Relaxed structures: Pnma LaLuO3(100) on R-3m NaHoS2(10-14)

2 cells of LaLuO3(100) on 3 of NaHoS2(10-14), with [010] along [20-2-1]; the film is strained by +2.1% and −3.9% in the plane and +0.9% along its normal. The learned potential PET-MAD placed the film on the substrate, for up to three pairs of terminations. DFT then relaxed up to 6 Å on each side of the interface, with the rest of the substrate held and the rest of the film rigid, and the same atoms of each slab alone.

The interface (21 Ho, 28 La, 28 Lu, 21 Na, 84 O and 42 S atoms), relaxed in r2SCAN+rVV10:
224
Lattice="0 7.9703 0 -11.7973 0 0 0 0 53.76" pbc="T T F"
S -9.828 6.377 7.257
S -5.896 6.377 7.257
S -1.964 6.377 7.257
Na -11.794 4.295 7.385
Na -7.862 4.295 7.385
Na -3.929 4.295 7.385
Ho -11.796 0.184 7.549
Ho -7.863 0.184 7.549
Ho -3.931 0.184 7.549
S -9.831 2.114 7.465
S -5.898 2.114 7.465
S -1.966 2.114 7.465
S -7.865 0.345 10.194
S -3.932 0.345 10.194
S 0 0.345 10.194
Ho -9.831 2.267 10.196
Ho -5.899 2.267 10.196
Ho -1.966 2.267 10.196
Na -9.832 6.213 10.185
Na -5.9 6.213 10.185
Na -1.968 6.213 10.185
S -7.866 4.143 10.286
S -3.934 4.143 10.286
S -0.001 4.143 10.286
Na -7.865 0.209 13.035
Na -3.932 0.209 13.035
Na 0 0.209 13.035
S -9.831 2.31 12.96
S -5.899 2.31 12.96
S -1.966 2.31 12.96
Ho -7.865 4.194 13.035
Ho -3.932 4.194 13.035
Ho 0 4.194 13.035
S -9.831 6.079 13.11
S -5.899 6.079 13.11
S -1.966 6.079 13.11
Na -9.831 2.15 15.834
Na -5.899 2.15 15.834
Na -1.966 2.15 15.834
S -7.865 4.25 15.758
S -3.932 4.25 15.758
S 0 4.25 15.758
Ho -9.831 6.135 15.834
Ho -5.899 6.135 15.834
Ho -1.966 6.135 15.834
S -7.865 0.049 15.909
S -3.932 0.049 15.909
S 0 0.049 15.909
Ho -7.865 0.105 18.633
Ho -3.932 0.105 18.633
Ho 0 0.105 18.633
Na -7.865 4.09 18.633
Na -3.932 4.09 18.633
Na 0 4.09 18.633
S -9.831 6.191 18.557
S -5.899 6.191 18.557
S -1.966 6.191 18.557
S -9.831 1.989 18.708
S -5.899 1.989 18.708
S -1.966 1.989 18.708
S -11.796 0.172 21.306
S -7.846 0.158 21.391
S -3.948 0.154 21.39
Ho -9.785 2.033 21.408
Ho -2.018 2.041 21.405
S -11.796 3.945 21.359
Na -9.786 6.043 21.429
Na -5.891 6.009 21.422
Ho -5.889 2.072 21.54
Na -2.014 6.044 21.486
S -7.853 3.937 21.618
S -3.941 3.945 21.645
Ho -0.007 4.008 23.908
Na 0 7.926 24.004
S -9.954 2.092 24.105
S -1.837 2.077 24.071
S -5.887 2.07 24.281
S -9.909 5.854 24.32
Na -8.059 0.052 24.414
Na -3.737 0.065 24.459
Ho -7.991 3.906 24.46
Ho -3.779 3.881 24.525
S -1.859 5.815 24.476
S -5.878 5.634 25.3
O -8.617 3.835 26.511
O -3.163 3.799 26.608
O -8.792 0.243 26.674
O -3.093 0.258 26.743
O -0.274 2.088 27.147
La -9.726 6.085 27.307
La -3.846 6.099 27.47
Lu -1.135 0.187 27.611
O -6.223 2.076 27.648
Lu -1.15 3.969 27.597
Lu -6.967 0.115 27.718
La -9.836 2.057 27.689
Lu -6.871 4.071 27.723
O -1.505 6.055 27.866
La -3.994 2.008 27.954
O -7.586 6.066 28.111
O -11.013 4.468 28.626
O -11.014 7.638 28.669
O -5.129 7.59 28.843
O -5.115 4.587 28.875
O -2.092 0.541 29.433
O -2.123 3.592 29.387
O -7.984 0.522 29.511
O -7.994 3.642 29.483
O -10.559 2.077 30.208
La -0.842 6.07 30.243
O -4.571 2.075 30.379
La -6.846 6.068 30.388
Lu -9.833 4.043 30.539
Lu -9.833 0.115 30.556
Lu -3.907 0.069 30.632
Lu -3.908 4.083 30.617
O -3.132 6.062 30.824
La -6.87 2.089 30.872
La -0.994 2.083 30.92
O -9.217 6.062 30.862
O -11.636 4.483 31.723
O -11.63 7.64 31.735
O -5.665 4.549 31.811
O -5.661 7.572 31.814
O -8.668 0.538 32.438
O -2.77 0.538 32.438
O -8.668 3.62 32.437
O -2.769 3.62 32.437
O -6.129 2.078 33.29
O -0.23 2.078 33.29
La -9.837 6.064 33.289
La -3.938 6.064 33.289
Lu -6.845 0.086 33.593
Lu -0.946 0.086 33.593
Lu -6.844 4.071 33.594
Lu -0.946 4.071 33.594
La -9.75 2.079 33.893
La -3.851 2.079 33.893
O -7.562 6.064 33.899
O -1.663 6.064 33.899
O -10.917 4.524 34.746
O -5.018 4.524 34.746
O -10.912 7.608 34.743
O -5.013 7.608 34.743
O -7.964 0.536 35.446
O -2.066 0.536 35.446
O -7.966 3.62 35.445
O -2.068 3.62 35.445
O -10.506 2.08 36.292
O -4.608 2.08 36.292
La -6.799 6.064 36.297
La -0.901 6.064 36.297
Lu -9.792 0.087 36.596
Lu -3.893 0.087 36.596
Lu -9.792 4.074 36.595
Lu -3.894 4.074 36.595
La -6.886 2.079 36.898
La -0.988 2.079 36.898
O -9.073 6.065 36.903
O -3.175 6.065 36.903
O -11.616 4.525 37.754
O -5.717 4.525 37.754
O -11.619 7.605 37.752
O -5.72 7.605 37.752
O -8.668 0.538 38.447
O -2.77 0.538 38.447
O -8.668 3.62 38.446
O -2.769 3.62 38.446
O -6.129 2.078 39.299
O -0.23 2.078 39.299
La -9.837 6.064 39.298
La -3.938 6.064 39.298
Lu -6.845 0.086 39.602
Lu -0.946 0.086 39.602
Lu -6.844 4.071 39.603
Lu -0.946 4.071 39.603
La -9.75 2.079 39.902
La -3.851 2.079 39.902
O -7.562 6.064 39.908
O -1.663 6.064 39.908
O -10.917 4.524 40.755
O -5.018 4.524 40.755
O -10.912 7.608 40.752
O -5.013 7.608 40.752
O -7.964 0.536 41.455
O -2.066 0.536 41.455
O -7.966 3.62 41.454
O -2.068 3.62 41.454
La -6.795 6.064 42.26
La -0.896 6.064 42.26
O -10.483 2.081 42.357
O -4.584 2.081 42.357
Lu -9.757 0.08 42.638
Lu -3.858 0.08 42.638
Lu -9.758 4.081 42.637
Lu -3.859 4.081 42.637
La -6.93 2.079 42.965
La -1.032 2.079 42.965
O -9.037 6.065 42.956
O -3.138 6.065 42.956
O -11.632 4.521 43.719
O -5.733 4.521 43.719
O -11.634 7.608 43.717
O -5.735 7.608 43.717
O -8.539 0.569 44.436
O -2.64 0.569 44.436
O -8.54 3.589 44.437
O -2.641 3.589 44.437
O -6.26 2.079 45.385
O -0.361 2.079 45.385
La -9.701 6.064 45.453
La -3.802 6.064 45.453
Lu -6.664 4.184 45.563
Lu -0.765 4.184 45.563
Lu -6.664 7.945 45.561
Lu -0.765 7.945 45.561
La -9.87 2.079 45.837
La -3.971 2.079 45.837
O -7.513 6.064 46.047
O -1.614 6.064 46.047
O -10.633 4.213 46.48
O -4.735 4.213 46.48
O -10.634 7.913 46.478
O -4.736 7.913 46.478

The strained slab of Pnma LaLuO3(100) alone (28 La, 28 Lu and 84 O atoms), relaxed in r2SCAN+rVV10:
140
Lattice="0 7.9703 0 -11.7973 0 0 0 0 33.6" pbc="T T F"
O -8.945 0.238 6.957
O -3.046 0.237 6.956
O -8.945 3.945 6.956
O -3.047 3.945 6.956
O -6.199 2.091 7.371
O -0.3 2.091 7.371
La -9.716 6.076 7.622
La -3.817 6.076 7.621
Lu -7.029 0.209 7.855
Lu -1.13 0.208 7.855
Lu -7.029 3.974 7.855
Lu -1.13 3.974 7.855
La -9.895 2.092 7.971
La -3.996 2.091 7.971
O -7.365 6.076 7.973
O -1.467 6.076 7.973
O -11.062 4.538 8.987
O -5.164 4.538 8.987
O -11.063 7.614 8.988
O -5.164 7.614 8.987
O -7.973 0.545 9.675
O -2.075 0.546 9.675
O -7.973 3.636 9.675
O -2.074 3.636 9.675
O -10.532 2.091 10.473
O -4.633 2.091 10.473
La -6.747 6.076 10.453
La -0.848 6.076 10.453
Lu -9.822 0.11 10.774
Lu -3.923 0.11 10.774
Lu -9.821 4.072 10.774
Lu -3.923 4.072 10.774
O -9.104 6.076 10.966
O -3.205 6.076 10.966
La -6.883 2.091 11.123
La -0.985 2.091 11.123
O -11.583 4.548 11.979
O -5.684 4.549 11.98
O -11.584 7.603 11.979
O -5.685 7.604 11.979
O -8.673 0.55 12.633
O -2.774 0.55 12.633
O -8.672 3.632 12.632
O -2.773 3.632 12.632
O -6.133 2.09 13.485
O -0.235 2.09 13.485
La -9.841 6.076 13.483
La -3.943 6.076 13.483
Lu -6.849 0.098 13.788
Lu -0.95 0.098 13.788
Lu -6.849 4.083 13.789
Lu -0.95 4.083 13.789
La -9.754 2.091 14.088
La -3.856 2.091 14.088
O -7.566 6.076 14.094
O -1.667 6.076 14.094
O -10.921 4.536 14.941
O -5.022 4.536 14.941
O -10.916 7.62 14.937
O -5.017 7.62 14.937
O -7.969 0.548 15.641
O -2.07 0.548 15.641
O -7.971 3.632 15.64
O -2.072 3.632 15.64
O -10.511 2.092 16.487
O -4.612 2.092 16.487
La -6.804 6.076 16.492
La -0.905 6.076 16.492
Lu -9.796 0.099 16.79
Lu -3.897 0.099 16.79
Lu -9.797 4.086 16.789
Lu -3.898 4.086 16.789
La -6.891 2.091 17.093
La -0.992 2.091 17.093
O -9.078 6.077 17.098
O -3.179 6.077 17.098
O -11.62 4.537 17.949
O -5.721 4.537 17.949
O -11.623 7.617 17.947
O -5.725 7.617 17.947
O -8.673 0.55 18.642
O -2.774 0.55 18.642
O -8.672 3.632 18.641
O -2.773 3.632 18.641
O -6.133 2.09 19.494
O -0.235 2.09 19.494
La -9.841 6.076 19.492
La -3.943 6.076 19.492
Lu -6.849 0.098 19.797
Lu -0.95 0.098 19.797
Lu -6.849 4.083 19.798
Lu -0.95 4.083 19.798
La -9.754 2.091 20.097
La -3.856 2.091 20.097
O -7.566 6.076 20.103
O -1.667 6.076 20.103
O -10.921 4.536 20.95
O -5.022 4.536 20.95
O -10.916 7.62 20.946
O -5.017 7.62 20.946
O -7.969 0.548 21.65
O -2.07 0.548 21.65
O -7.971 3.632 21.648
O -2.072 3.632 21.648
La -6.799 6.077 22.455
La -0.901 6.077 22.455
O -10.487 2.093 22.552
O -4.588 2.093 22.552
Lu -9.761 0.092 22.832
Lu -3.863 0.092 22.832
Lu -9.762 4.093 22.832
Lu -3.864 4.093 22.832
La -6.934 2.091 23.159
La -1.036 2.091 23.159
O -9.041 6.077 23.151
O -3.143 6.077 23.151
O -11.636 4.533 23.914
O -5.738 4.533 23.914
O -11.638 7.62 23.912
O -5.739 7.62 23.912
O -8.543 0.581 24.631
O -2.645 0.581 24.631
O -8.544 3.601 24.632
O -2.646 3.601 24.632
O -6.264 2.091 25.579
O -0.366 2.091 25.579
La -9.706 6.076 25.648
La -3.807 6.076 25.648
Lu -6.668 4.196 25.758
Lu -0.77 4.196 25.758
Lu -6.668 7.957 25.756
Lu -0.77 7.957 25.756
La -9.874 2.091 26.032
La -3.975 2.091 26.032
O -7.517 6.076 26.242
O -1.619 6.076 26.242
O -10.638 4.225 26.675
O -4.739 4.225 26.675
O -10.639 7.925 26.672
O -4.74 7.925 26.672
